Relaxed point defects in Sn2GeSi (I-42d)

Each is one defect in a periodic cell, named by the atoms that it adds and removes. Nearby atoms may have rearranged, and its site needn't be the most stable one. Unless it was free, the lattice is the bulk crystal's, which may come from another functional.

B in place of one Si atom (BGe12Si11Sn24, charge +1), relaxed in r2SCAN:
48
Lattice="3.0347 -9.1042 -6.0695 3.0347 9.1042 -6.0695 9.1042 -3.0347 6.0695" pbc="T T T"
Ge 6.109 0.005 -12.084
Ge 6.091 2.973 -9.042
Ge 6.241 -2.966 -8.935
Sn 4.615 -4.543 -7.543
Sn 7.852 -1.285 -7.453
Sn 4.576 1.544 -7.345
Si 6.148 -6.061 -6.098
Ge 9.088 2.967 -6.141
Ge 3.136 -2.968 -6.016
Ge 9.167 -2.976 -5.957
B 5.333 0.769 -5.319
Sn 7.65 0.853 -5.297
Sn 4.587 4.585 -4.613
Sn 4.668 -7.576 -4.531
Sn 7.568 -4.531 -4.524
Sn 4.611 -1.283 -4.544
Sn 13.744 -4.539 -4.436
Sn 10.852 -1.504 -4.445
Si 5.256 2.146 -3.923
Ge 9.021 -0.049 -3.162
Si 6.232 -9.062 -3.085
Si 6.055 -2.958 -3.106
Ge 9.186 -5.997 -3.046
Si 12.135 2.962 -3.042
Si 12.293 -3.027 -2.892
Ge 2.876 -0.1 -2.95
Sn 7.711 -7.574 -1.55
Sn 4.593 -4.511 -1.586
Sn 7.626 -1.605 -1.553
Sn 10.455 1.58 -1.647
Sn 10.71 -10.554 -1.475
Sn 10.688 -4.504 -1.476
Sn 4.525 1.423 -1.521
Sn 1.422 -1.643 -1.446
Sn 7.905 4.839 -1.226
Si 9.18 -9.077 -0.004
Si 3.089 -3.057 -0.04
Si 9.12 -3.055 -0.001
Ge 6.145 -0.027 -0.036
Ge 11.981 0.122 -0.044
Si 9.179 3.038 0.068
Sn 7.642 -4.648 1.487
Sn 4.565 -1.531 1.473
Sn 10.576 -1.512 1.549
Sn 7.63 1.532 1.528
Sn 10.684 -7.597 1.552
Ge 6.17 -3.009 2.966
Si 9.153 0.055 3.043

B in place of one Si atom (BGe32Si31Sn64, charge -1), relaxed in r2SCAN:
128
Lattice="12.139 12.139 0 -12.139 12.139 0 0 12.139 12.1391" pbc="T T T"
Si -3.036 3.04 0.005
Si 3.03 3.034 0.005
Ge 6.073 6.074 0.002
Si -9.105 9.11 0.007
Si 9.109 9.111 0.003
Ge -6.07 12.135 0.002
Ge 6.073 12.151 0.002
Ge 0.01 18.211 0.001
Ge 0.002 24.283 0.016
Sn -1.546 4.533 1.538
Sn -4.516 7.592 1.512
Sn 1.552 7.586 1.513
Sn -7.648 10.633 1.544
Sn -1.552 10.624 1.508
Sn 4.52 10.619 1.516
Sn 7.648 13.649 1.542
Sn -10.586 13.662 1.539
Sn -4.519 13.659 1.512
Sn 1.552 13.655 1.508
Sn -7.623 16.69 1.519
Sn -1.553 16.689 1.514
Sn 4.516 16.691 1.515
Sn -4.513 19.727 1.52
Sn 1.544 19.751 1.54
Sn -1.552 22.754 1.538
Si -3.037 6.072 3.03
Si 3.029 6.07 3.038
Ge -6.075 9.11 3.033
Ge -0.004 9.11 3.032
Si -3.034 12.144 3.029
Si 3.036 12.144 3.031
Ge -6.075 15.172 3.041
Ge 0.002 15.178 3.034
Ge 6.071 15.178 3.033
Si -3.028 18.213 3.038
Si 3.037 18.219 3.034
Ge -6.066 21.251 3.043
Ge 0.02 21.298 3.092
Si -2.984 24.295 3.084
Si 2.983 24.265 3.087
Ge -0.031 27.269 3.085
Sn -1.518 7.547 4.549
Sn -4.555 10.661 4.549
Sn 1.518 10.657 4.55
Sn -1.518 13.62 4.548
Sn -10.623 16.708 4.55
Sn -7.607 13.622 4.554
Sn 4.556 13.618 4.552
Sn -4.553 16.727 4.551
Sn 1.519 16.732 4.553
Sn 7.605 16.709 4.555
Sn -7.588 19.687 4.551
Sn -1.518 19.704 4.551
Sn 4.532 19.713 4.559
Sn -4.532 22.794 4.556
Sn 1.359 22.957 4.716
Sn -1.368 25.6 4.704
Ge -2.989 27.268 6.041
Si -0.002 6.067 6.067
Ge -3.034 9.109 6.066
Ge 3.036 9.109 6.072
Si -6.078 12.145 6.068
Si -0.001 12.144 6.069
Ge -3.031 15.179 6.071
Ge 3.037 15.178 6.07
Si -6.069 18.214 6.075
Si 0.002 18.223 6.07
Si 6.067 18.214 6.063
Ge -2.978 21.297 6.091
Ge 2.99 21.301 6.051
Si -6.061 24.283 6.069
B 0.002 24.296 6.065
Ge 2.987 27.273 6.095
Sn -1.315 22.919 7.422
Sn 1.33 25.641 7.432
Sn -1.482 10.622 7.586
Sn -4.591 13.656 7.585
Sn 1.484 13.655 7.59
Sn -7.572 16.674 7.578
Sn -1.477 16.697 7.585
Sn 4.592 16.692 7.587
Sn -10.66 19.722 7.585
Sn -4.563 19.747 7.578
Sn 1.488 19.743 7.586
Sn 7.553 19.723 7.586
Sn -7.546 22.763 7.586
Sn 4.576 22.76 7.587
Sn -4.568 25.795 7.587
Sn -1.483 28.809 7.579
Si -0.009 21.301 9.05
Ge -2.984 24.256 9.049
Si 0.002 9.109 9.106
Ge -3.035 12.147 9.107
Si -6.073 15.18 9.102
Si 0.003 15.179 9.106
Ge -9.106 18.211 9.105
Ge -3.033 18.219 9.105
Ge 3.032 18.216 9.101
Ge 9.11 18.205 9.097
Si -6.062 21.247 9.103
Si 6.071 21.251 9.1
Ge -9.104 24.279 9.109
Ge 2.987 24.303 9.051
Si -6.063 27.31 9.1
Si 0.02 27.268 9.051
Sn -1.512 13.692 10.629
Sn -4.55 16.655 10.619
Sn 1.521 16.657 10.624
Sn -7.588 19.765 10.621
Sn -1.504 19.79 10.592
Sn 4.554 19.763 10.62
Sn -10.624 22.726 10.629
Sn -4.53 22.735 10.596
Sn 1.523 22.724 10.601
Sn 7.588 22.724 10.623
Sn -7.584 25.831 10.624
Sn -1.519 25.83 10.596
Sn 4.532 25.824 10.597
Sn -4.551 28.792 10.619
Sn 1.508 28.77 10.594
Sn -1.517 31.896 10.622
Ge -6.068 18.214 12.136
Ge -0.007 18.215 12.135
Si -3.035 21.249 12.128
Si 3.03 21.251 12.135
Ge 0.002 24.282 12.124
Si -3.03 27.311 12.132
Si 3.033 27.318 12.13

Ti in place of one Sn atom (Ge12Si12Sn23Ti), relaxed in r2SCAN:
48
Lattice="3.0347 -9.1042 -6.0695 3.0347 9.1042 -6.0695 9.1042 -3.0347 6.0695" pbc="T T T"
Ge 6.067 -3.032 -9.111
Sn 4.555 -4.594 -7.581
Sn 7.587 -1.488 -7.58
Sn 4.557 1.49 -7.596
Ge 9.102 -3.05 -6.069
Si 6.068 0 -6.082
Si 12.131 -0.002 -6.068
Ge 3.04 3.038 -6.077
Ge 3.094 -9.041 -6.009
Si 6.024 -6.118 -6.039
Sn 13.629 -4.542 -4.565
Sn 4.588 -1.519 -4.556
Sn 7.545 1.517 -4.553
Sn 4.586 4.558 -4.551
Ti 4.577 -7.574 -4.529
Sn 7.542 -4.573 -4.545
Sn 10.651 -1.521 -4.544
Si 6.033 -9.083 -3.067
Ge 3.062 -6.097 -3.091
Ge 9.105 -6.079 -3.032
Si 6.071 -3.036 -3.044
Si 12.141 -3.036 -3.045
Ge 3.045 0.003 -3.039
Ge 9.102 0.002 -3.042
Si 6.066 3.04 -3.041
Sn 10.629 -10.584 -1.505
Sn 7.574 -7.635 -1.52
Sn 4.534 -4.515 -1.537
Sn 10.623 -4.517 -1.52
Sn 7.585 -1.554 -1.518
Sn 1.51 -1.533 -1.513
Sn 4.549 1.56 -1.509
Sn 10.624 1.553 -1.521
Sn 7.589 4.513 -1.518
Ge 6.057 -6.063 -0.014
Ge 12.138 -6.07 -0.008
Si 3.027 -3.028 -0.01
Si 9.108 -3.034 -0.008
Ge 6.074 0.003 -0.007
Si 9.111 3.031 -0.012
Sn 10.583 -7.587 1.517
Sn 7.615 -4.549 1.506
Sn 4.503 -1.503 1.506
Sn 10.59 -1.52 1.518
Sn 7.628 1.518 1.52
Si 9.102 -6.057 3.035
Ge 6.069 -3.025 3.031
Si 9.109 -0.002 3.031

Ti in place of one Sn atom (Ge12Si12Sn23Ti, charge -2, atomic moments summing to 1.4 μB), relaxed in r2SCAN:
48
Lattice="3.0347 -9.1042 -6.0695 3.0347 9.1042 -6.0695 9.1042 -3.0347 6.0695" pbc="T T T"
Ge 6.052 -2.995 -9.127
Sn 4.596 -4.584 -7.584
Sn 7.619 -1.474 -7.593
Sn 4.56 1.509 -7.591
Ge 3.042 -3.052 -6.066
Ge 9.105 -3.038 -6.053
Si 6.068 -0.006 -6.085
Ge 3.104 -9.039 -6.038
Si 6.035 -6.116 -6.05
Ti 4.587 -7.571 -4.554
Sn 7.541 -4.578 -4.57
Sn 13.63 -4.519 -4.613
Sn 10.675 -1.513 -4.551
Sn 7.56 1.523 -4.576
Sn 4.576 4.572 -4.555
Sn 4.593 -1.519 -4.547
Si 6.001 -9.031 -3.069
Ge 3.102 -6.13 -3.072
Si 6.078 3.039 -3.064
Ge 9.096 -6.076 -3.023
Si 6.071 -3.054 -3.036
Si 12.15 -3.04 -3.036
Ge 3.045 -0.002 -3.019
Ge 9.101 -0.002 -3.042
Sn 10.622 -10.623 -1.511
Sn 7.588 -7.671 -1.519
Sn 4.507 -4.518 -1.521
Sn 10.632 -4.525 -1.51
Sn 1.472 -1.552 -1.518
Sn 7.574 -1.559 -1.511
Sn 4.557 1.591 -1.513
Sn 10.621 1.558 -1.517
Sn 7.586 4.522 -1.522
Si 9.134 -9.101 0.003
Ge 6.08 -6.063 -0.039
Si 3.023 -3.012 -0.014
Si 9.106 -3.038 0.001
Ge 6.047 -0.008 -0.001
Ge 12.127 -0.01 0.008
Si 9.09 3.024 -0.005
Sn 7.604 -4.558 1.515
Sn 4.454 -1.485 1.545
Sn 10.574 -1.518 1.548
Sn 7.611 1.508 1.523
Sn 10.615 -7.619 1.562
Si 9.104 -6.077 3.006
Ge 6.051 -3.016 3.001
Si 9.093 0.009 3.056

Ti in place of one Sn atom (Ge12Si12Sn23Ti, charge -1, atomic moments summing to 0.8 μB), relaxed in r2SCAN:
48
Lattice="3.0347 -9.1042 -6.0695 3.0347 9.1042 -6.0695 9.1042 -3.0347 6.0695" pbc="T T T"
Ge 6.058 -3.015 -9.127
Sn 4.576 -4.59 -7.582
Sn 7.595 -1.466 -7.605
Sn 4.555 1.506 -7.603
Ge 3.042 -3.039 -6.073
Ge 9.115 -3.02 -6.083
Si 6.065 0.006 -6.092
Ge 3.08 -9.046 -6.016
Si 6.052 -6.097 -6.046
Ti 4.588 -7.569 -4.563
Sn 7.562 -4.553 -4.573
Sn 13.615 -4.539 -4.595
Sn 4.594 -1.512 -4.556
Sn 10.671 -1.504 -4.561
Sn 7.558 1.525 -4.575
Sn 4.581 4.565 -4.563
Si 6.024 -9.051 -3.081
Ge 3.085 -6.119 -3.091
Si 6.078 -3.04 -3.051
Ge 9.105 0.005 -3.051
Si 6.077 3.043 -3.064
Ge 9.104 -6.067 -3.034
Si 12.144 -3.033 -3.049
Ge 3.051 0.01 -3.03
Sn 10.627 -10.602 -1.508
Sn 7.581 -7.645 -1.528
Sn 4.525 -4.515 -1.544
Sn 10.633 -4.517 -1.519
Sn 7.584 -1.552 -1.521
Sn 1.494 -1.526 -1.512
Sn 4.563 1.586 -1.514
Sn 10.622 1.561 -1.526
Sn 7.59 4.52 -1.53
Si 9.123 -9.088 -0.004
Ge 6.072 -6.054 -0.035
Si 3.026 -3.019 -0.022
Si 9.112 -3.031 -0.01
Ge 6.062 -0.004 -0.01
Ge 12.132 -0.001 -0.008
Si 9.092 3.023 -0.016
Sn 10.605 -7.595 1.544
Sn 7.616 -4.547 1.506
Sn 4.485 -1.499 1.522
Sn 10.585 -1.515 1.53
Sn 7.615 1.512 1.518
Si 9.106 -6.054 3.021
Ge 6.068 -3.019 3.012
Si 9.101 0.005 3.042

Co in place of one Sn atom (CoGe12Si12Sn23, charge -1, atomic moments summing to 1.7 μB), loosely relaxed in r2SCAN:
48
Lattice="3.0347 -9.1042 -6.0695 3.0347 9.1042 -6.0695 9.1042 -3.0347 6.0695" pbc="T T T"
Ge 6.049 -3.025 -9.094
Sn 7.599 -1.434 -7.629
Sn 4.586 1.49 -7.62
Sn 4.591 -4.641 -7.547
Ge 3.042 -3.059 -6.08
Ge 9.08 -3.025 -6.086
Si 6.055 -0.014 -6.078
Ge 3.055 3.038 -6.082
Ge 3.209 -8.94 -5.902
Si 5.908 -6.24 -5.918
Co 4.602 -7.58 -4.566
Sn 7.499 -4.597 -4.599
Sn 13.671 -4.511 -4.591
Sn 10.657 -1.521 -4.558
Sn 7.535 1.52 -4.557
Sn 4.58 -1.533 -4.543
Sn 4.584 4.576 -4.544
Si 5.857 -8.89 -3.169
Ge 3.234 -6.272 -3.15
Si 12.154 -3.043 -3.051
Ge 9.082 -6.054 -3.041
Si 6.076 -3.056 -3.042
Ge 3.044 -0.002 -3.016
Ge 9.102 0.002 -3.042
Si 6.052 3.037 -3.033
Sn 7.542 -7.64 -1.562
Sn 4.538 -4.556 -1.554
Sn 10.664 -10.619 -1.48
Sn 10.626 -4.522 -1.522
Sn 7.578 -1.559 -1.515
Sn 1.482 -1.515 -1.482
Sn 4.509 1.589 -1.473
Sn 10.627 1.56 -1.519
Sn 7.578 4.524 -1.518
Si 9.097 -9.112 -0.035
Ge 6.08 -6.064 -0.008
Si 3.029 -3.03 -0.028
Si 9.112 -3.037 0.001
Ge 6.064 0.015 -0.004
Si 9.115 3.05 -0.005
Sn 10.645 -7.665 1.516
Sn 7.614 -4.551 1.52
Sn 10.595 -1.517 1.531
Sn 4.437 -1.437 1.511
Sn 7.622 1.531 1.531
Si 9.142 -6.083 3.037
Ge 6.05 -2.992 3.039
Si 9.105 0.003 3.044

Co in place of one Sn atom (CoGe12Si12Sn23, charge +1), loosely relaxed in r2SCAN:
48
Lattice="3.0347 -9.1042 -6.0695 3.0347 9.1042 -6.0695 9.1042 -3.0347 6.0695" pbc="T T T"
Ge 6.061 -3.062 -9.071
Sn 4.601 1.484 -7.653
Sn 7.589 -1.427 -7.649
Sn 4.55 -4.651 -7.497
Ge 9.066 -3.037 -6.114
Si 6.063 -0.001 -6.099
Si 12.09 -0.009 -6.099
Ge 3.082 3.047 -6.107
Ge 9.083 3.024 -6.059
Ge 3.229 -8.946 -5.874
Si 5.855 -6.29 -5.826
Co 4.56 -7.598 -4.552
Sn 7.501 -4.586 -4.551
Sn 4.587 -1.524 -4.56
Sn 10.632 -1.534 -4.557
Sn 13.677 -4.527 -4.529
Sn 7.506 1.513 -4.53
Sn 4.589 4.565 -4.537
Si 5.873 -8.916 -3.286
Ge 3.222 -6.234 -3.261
Si 12.134 -3.036 -3.062
Ge 9.097 0.001 -3.053
Ge 9.09 -6.059 -3.041
Si 6.068 -3.032 -3.039
Ge 3.053 0.005 -3.03
Si 6.024 3.039 -2.994
Si 12.159 3.045 -2.997
Sn 7.519 -7.629 -1.59
Sn 4.557 -4.556 -1.571
Sn 10.673 -10.572 -1.482
Sn 10.622 -4.51 -1.514
Sn 7.599 -1.553 -1.514
Sn 1.541 -1.517 -1.485
Sn 10.626 1.549 -1.519
Sn 7.588 4.514 -1.514
Sn 4.491 1.549 -1.435
Ge 12.128 -6.069 0
Si 3.045 -3.053 -0.015
Si 9.114 -3.03 0.008
Ge 6.102 0.022 0.001
Si 9.144 3.061 -0.016
Sn 10.589 -7.616 1.49
Sn 7.621 -4.553 1.503
Sn 4.499 -1.468 1.481
Sn 10.621 -1.508 1.509
Sn 7.65 1.554 1.536
Si 9.125 0.009 3.036
Ge 6.068 -3.004 3.064

Co in place of one Sn atom (CoGe12Si12Sn23, charge -3, atomic moments summing to 1.7 μB), relaxed in r2SCAN:
48
Lattice="3.0347 -9.1042 -6.0695 3.0347 9.1042 -6.0695 9.1042 -3.0347 6.0695" pbc="T T T"
Ge 6.048 -2.997 -9.089
Sn 7.648 -1.417 -7.652
Sn 4.593 -4.629 -7.567
Sn 4.584 1.523 -7.617
Ge 9.073 -3.029 -6.073
Si 6.06 -0.018 -6.1
Ge 3.036 3.03 -6.063
Si 5.949 -6.223 -5.999
Ge 3.301 -8.863 -5.807
Co 4.7 -7.461 -4.576
Sn 7.501 -4.613 -4.612
Sn 13.696 -4.48 -4.612
Sn 4.579 -1.536 -4.557
Sn 10.675 -1.532 -4.558
Sn 7.553 1.516 -4.583
Sn 4.577 4.591 -4.544
Si 5.829 -8.89 -3.267
Ge 3.215 -6.308 -3.207
Si 6.075 3.037 -3.062
Ge 9.06 -6.084 -3.033
Si 6.053 -3.085 -3.049
Si 12.164 -3.053 -3.03
Ge 3.029 -0.024 -3.018
Ge 9.102 -0.009 -3.042
Sn 7.513 -7.718 -1.59
Sn 4.474 -4.583 -1.565
Sn 10.623 -4.541 -1.524
Sn 7.556 -1.57 -1.52
Sn 4.526 1.594 -1.515
Sn 10.619 1.567 -1.506
Sn 7.58 4.526 -1.515
Sn 10.688 -10.646 -1.414
Sn 1.453 -1.494 -1.423
Ge 6.084 -6.074 -0.055
Si 9.109 -9.088 -0.018
Ge 12.124 -6.12 0.005
Si 3.051 -3.022 -0.022
Si 9.102 -3.044 -0.003
Ge 6.032 -0.005 -0.008
Si 9.111 3.058 0.016
Sn 7.598 -4.56 1.529
Sn 10.575 -1.515 1.547
Sn 7.609 1.518 1.519
Sn 10.625 -7.664 1.601
Sn 4.437 -1.454 1.576
Si 9.128 -6.056 3.045
Ge 6.071 -2.99 3.049
Si 9.073 -0.003 3.062

Co in place of one Sn atom (CoGe12Si12Sn23, charge -2, atomic moments summing to 2.4 μB), relaxed in r2SCAN:
48
Lattice="3.0347 -9.1042 -6.0695 3.0347 9.1042 -6.0695 9.1042 -3.0347 6.0695" pbc="T T T"
Ge 6.047 -3.023 -9.088
Sn 7.628 -1.437 -7.642
Sn 4.594 1.526 -7.64
Sn 4.591 -4.638 -7.535
Ge 9.075 -3.033 -6.075
Si 6.062 -0.006 -6.107
Ge 3.051 3.03 -6.077
Ge 3.222 -8.933 -5.902
Si 5.904 -6.243 -5.918
Sn 7.496 -4.605 -4.598
Sn 13.676 -4.505 -4.597
Sn 4.585 -1.522 -4.558
Sn 10.665 -1.52 -4.565
Sn 7.54 1.52 -4.571
Co 4.62 -7.581 -4.536
Sn 4.584 4.581 -4.545
Si 5.917 -8.949 -3.205
Ge 3.197 -6.22 -3.207
Ge 9.075 -6.063 -3.032
Si 6.066 -3.059 -3.045
Si 12.159 -3.037 -3.047
Ge 3.044 -0.01 -3.013
Ge 9.104 0.002 -3.046
Si 6.053 3.029 -3.035
Sn 7.539 -7.681 -1.568
Sn 4.496 -4.553 -1.562
Sn 10.668 -10.626 -1.459
Sn 10.63 -4.519 -1.524
Sn 7.572 -1.557 -1.52
Sn 1.471 -1.515 -1.462
Sn 4.504 1.596 -1.467
Sn 10.629 1.564 -1.515
Sn 7.58 4.522 -1.517
Si 9.11 -9.093 -0.023
Ge 6.072 -6.067 -0.043
Ge 12.131 -6.095 -0.002
Si 3.046 -3.02 -0.019
Si 9.109 -3.034 -0.004
Ge 6.054 0.005 -0.005
Si 9.111 3.048 0.003
Sn 7.606 -4.555 1.516
Sn 10.59 -1.516 1.541
Sn 7.615 1.525 1.528
Sn 10.616 -7.637 1.561
Sn 4.469 -1.473 1.551
Si 9.123 -6.061 3.03
Ge 6.07 -3.006 3.041
Si 9.095 0.007 3.055

Co in place of one Sn atom (CoGe12Si12Sn23, atomic moments summing to 1 μB), relaxed in r2SCAN:
48
Lattice="3.0347 -9.1042 -6.0695 3.0347 9.1042 -6.0695 9.1042 -3.0347 6.0695" pbc="T T T"
Ge 6.066 -3.022 -9.087
Sn 4.562 -4.636 -7.571
Sn 7.601 -1.447 -7.606
Sn 4.577 1.488 -7.604
Ge 9.054 -3.057 -6.068
Si 6.06 -0.011 -6.078
Si 12.112 -0.015 -6.083
Ge 3.059 3.048 -6.076
Ge 9.105 3.031 -6.057
Ge 3.26 -8.894 -5.952
Si 5.841 -6.289 -5.96
Sn 7.46 -4.639 -4.572
Sn 13.719 -4.469 -4.563
Sn 4.581 -1.548 -4.566
Co 4.595 -7.578 -4.54
Sn 10.641 -1.538 -4.542
Sn 7.525 1.513 -4.54
Sn 4.589 4.579 -4.537
Si 5.854 -8.913 -3.175
Ge 3.22 -6.276 -3.153
Ge 3.058 -0.002 -3.05
Ge 9.075 -6.075 -3.046
Si 6.055 -3.063 -3.043
Si 12.152 -3.042 -3.048
Ge 9.1 0.001 -3.037
Si 6.055 3.048 -3.019
Sn 7.533 -7.641 -1.554
Sn 10.663 -10.57 -1.494
Sn 4.541 -4.564 -1.541
Sn 10.616 -4.526 -1.527
Sn 7.576 -1.563 -1.52
Sn 1.537 -1.514 -1.5
Sn 4.504 1.573 -1.488
Sn 10.637 1.561 -1.516
Sn 7.582 4.531 -1.503
Ge 12.132 -6.099 -0.021
Si 3.042 -3.029 -0.01
Si 9.107 -3.039 -0.006
Ge 6.072 0.025 -0.015
Si 9.156 3.085 -0.011
Sn 10.639 -7.661 1.519
Sn 7.617 -4.55 1.52
Sn 10.594 -1.518 1.514
Sn 4.463 -1.432 1.515
Sn 7.638 1.559 1.507
Si 9.101 0.015 3.01
Si 9.145 -6.071 3.052
Ge 6.058 -2.992 3.057

V in place of one Sn atom (Ge12Si12Sn23V, charge +1), relaxed in r2SCAN:
48
Lattice="3.0347 -9.1042 -6.0695 3.0347 9.1042 -6.0695 9.1042 -3.0347 6.0695" pbc="T T T"
Ge 6.073 -3.058 -9.092
Sn 4.538 -4.615 -7.559
Sn 7.578 -1.475 -7.597
Sn 4.57 1.483 -7.612
Ge 9.093 -3.052 -6.087
Si 6.066 0.002 -6.084
Si 12.1 -0.005 -6.073
Ge 3.058 3.047 -6.091
Ge 9.08 3.04 -6.069
Si 5.966 -6.188 -5.963
Ge 3.144 -9.003 -5.943
Sn 4.588 -1.523 -4.561
V 4.565 -7.576 -4.524
Sn 7.534 -4.578 -4.538
Sn 13.639 -4.548 -4.535
Sn 10.634 -1.53 -4.54
Sn 7.531 1.514 -4.541
Sn 4.591 4.556 -4.55
Ge 3.091 -6.12 -3.152
Si 5.989 -9.043 -3.136
Ge 9.108 -6.083 -3.04
Si 6.072 -3.029 -3.048
Si 12.136 -3.035 -3.048
Ge 3.049 0.007 -3.047
Ge 9.1 0.005 -3.041
Si 6.052 3.043 -3.021
Si 12.133 3.06 -3.013
Sn 4.55 -4.522 -1.556
Sn 10.637 -10.567 -1.492
Sn 7.552 -7.622 -1.539
Sn 10.619 -4.521 -1.526
Sn 7.591 -1.554 -1.52
Sn 1.535 -1.522 -1.507
Sn 4.538 1.544 -1.495
Sn 10.624 1.552 -1.521
Sn 7.591 4.511 -1.517
Ge 12.131 -6.068 -0.008
Si 3.035 -3.039 -0.011
Si 9.113 -3.033 -0.012
Ge 6.093 0.013 -0.005
Si 9.129 3.044 -0.016
Sn 10.564 -7.577 1.499
Sn 7.618 -4.544 1.499
Sn 4.52 -1.497 1.486
Sn 10.605 -1.52 1.503
Sn 7.646 1.53 1.523
Ge 6.076 -3.023 3.048
Si 9.121 -0.008 3.022

V in place of one Sn atom (Ge12Si12Sn23V, charge -1, atomic moments summing to 1.8 μB), relaxed in r2SCAN:
48
Lattice="3.0347 -9.1042 -6.0695 3.0347 9.1042 -6.0695 9.1042 -3.0347 6.0695" pbc="T T T"
Ge 6.058 -3.02 -9.108
Sn 4.576 -4.603 -7.567
Sn 7.606 -1.469 -7.6
Sn 4.569 1.505 -7.608
Ge 9.096 -3.043 -6.069
Si 6.066 -0.002 -6.089
Ge 3.04 3.031 -6.074
Ge 3.127 -9.019 -5.992
Si 5.994 -6.152 -6.006
Sn 7.53 -4.581 -4.564
Sn 13.64 -4.527 -4.584
Sn 4.589 -1.519 -4.554
Sn 10.659 -1.52 -4.551
Sn 7.544 1.52 -4.56
Sn 4.581 4.568 -4.55
V 4.583 -7.579 -4.536
Si 5.997 -9.035 -3.103
Ge 3.107 -6.134 -3.12
Ge 9.099 -6.07 -3.031
Si 6.071 -3.044 -3.042
Si 12.147 -3.036 -3.043
Ge 3.045 -0.002 -3.028
Ge 9.101 0.001 -3.044
Si 6.061 3.039 -3.042
Sn 10.64 -10.605 -1.496
Sn 7.569 -7.649 -1.533
Sn 4.519 -4.526 -1.542
Sn 10.627 -4.516 -1.516
Sn 7.581 -1.556 -1.516
Sn 1.494 -1.534 -1.502
Sn 4.536 1.575 -1.497
Sn 10.623 1.555 -1.517
Sn 7.587 4.516 -1.519
Si 9.106 -9.104 -0.006
Ge 6.064 -6.064 -0.026
Ge 12.139 -6.077 -0.005
Si 3.032 -3.025 -0.014
Si 9.107 -3.034 -0.002
Ge 6.065 0.001 -0.006
Si 9.106 3.032 -0.006
Sn 10.599 -7.605 1.533
Sn 7.61 -4.555 1.511
Sn 4.484 -1.491 1.523
Sn 10.587 -1.518 1.531
Sn 7.622 1.516 1.524
Si 9.109 -6.064 3.03
Ge 6.065 -3.018 3.027
Si 9.104 0.004 3.045

V in place of one Sn atom (Ge12Si12Sn23V, charge -3, atomic moments summing to 2.8 μB), loosely relaxed in r2SCAN:
48
Lattice="3.0347 -9.1042 -6.0695 3.0347 9.1042 -6.0695 9.1042 -3.0347 6.0695" pbc="T T T"
Ge 6.072 -2.974 -9.098
Sn 4.602 -4.601 -7.582
Sn 7.651 -1.42 -7.599
Sn 4.608 1.526 -7.6
Ge 3.039 -3.062 -6.072
Ge 9.109 -3.024 -6.054
Si 6.069 -0.006 -6.077
Ge 3.033 3.027 -6.067
Ge 3.095 -9.03 -6.022
Si 6.003 -6.136 -6.012
V 4.583 -7.593 -4.632
Sn 7.537 -4.578 -4.584
Sn 13.642 -4.527 -4.6
Sn 7.551 1.526 -4.558
Sn 4.592 -1.528 -4.546
Sn 10.696 -1.518 -4.548
Sn 4.573 4.587 -4.545
Si 5.961 -8.923 -3.104
Ge 3.207 -6.19 -3.119
Si 6.064 3.047 -3.054
Si 12.138 3.003 -3.063
Ge 9.084 -6.08 -3.025
Si 6.062 -3.076 -3.036
Si 12.182 -3.035 -3.025
Ge 3.022 -0.021 -3.024
Ge 9.104 -0.012 -3.042
Sn 10.628 -10.626 -1.507
Sn 7.582 -7.676 -1.505
Sn 4.494 -4.533 -1.514
Sn 10.639 -4.524 -1.523
Sn 1.444 -1.55 -1.505
Sn 7.567 -1.571 -1.516
Sn 4.516 1.596 -1.514
Sn 10.615 1.554 -1.504
Sn 7.578 4.524 -1.516
Si 9.155 -9.103 0.002
Ge 6.075 -6.066 -0.026
Si 3.01 -2.998 -0.013
Si 9.106 -3.046 -0.001
Ge 6.031 -0.006 -0.013
Si 9.09 3.029 0.004
Sn 7.601 -4.563 1.524
Sn 10.579 -1.516 1.539
Sn 7.606 1.503 1.519
Sn 10.651 -7.65 1.574
Sn 4.421 -1.448 1.552
Ge 6.031 -3.01 3
Si 9.092 0.002 3.049

V in place of one Sn atom (Ge12Si12Sn23V, charge -2, atomic moments summing to 2.3 μB), loosely relaxed in r2SCAN:
48
Lattice="3.0347 -9.1042 -6.0695 3.0347 9.1042 -6.0695 9.1042 -3.0347 6.0695" pbc="T T T"
Ge 6.069 -2.984 -9.116
Sn 4.585 -4.585 -7.599
Sn 7.625 -1.448 -7.589
Sn 4.571 1.511 -7.578
Si 6.002 -6.147 -6.074
Ge 9.087 -3.052 -6.061
Si 6.066 -0.005 -6.076
Si 12.148 -0.012 -6.067
Ge 3.16 -8.986 -5.987
V 4.62 -7.532 -4.559
Sn 7.516 -4.604 -4.574
Sn 13.661 -4.503 -4.606
Sn 4.583 -1.531 -4.552
Sn 7.554 1.521 -4.563
Sn 10.664 -1.534 -4.542
Sn 4.577 4.577 -4.548
Si 5.956 -8.998 -3.102
Ge 3.133 -6.184 -3.084
Si 6.084 3.052 -3.06
Ge 9.093 -6.076 -3.029
Si 6.065 -3.061 -3.041
Si 12.17 -3.039 -3.033
Ge 3.038 -0.009 -3.031
Ge 9.107 0.001 -3.038
Sn 10.643 -10.618 -1.49
Sn 7.574 -7.669 -1.533
Sn 4.506 -4.532 -1.53
Sn 10.635 -4.521 -1.519
Sn 7.573 -1.561 -1.518
Sn 1.471 -1.53 -1.502
Sn 4.549 1.583 -1.532
Sn 10.623 1.565 -1.507
Sn 7.592 4.523 -1.514
Ge 6.072 -6.071 -0.034
Ge 12.134 -6.099 -0.001
Si 3.016 -3.016 -0.017
Si 9.103 -3.041 -0.001
Ge 6.04 -0.007 -0.01
Ge 12.126 -0.001 0.012
Si 9.106 3.039 0.006
Sn 7.602 -4.564 1.515
Sn 4.445 -1.477 1.539
Sn 10.571 -1.518 1.542
Sn 7.611 1.51 1.514
Sn 10.619 -7.646 1.561
Si 9.112 -6.08 3.018
Ge 6.054 -3.01 3.015
Si 9.09 0.005 3.047
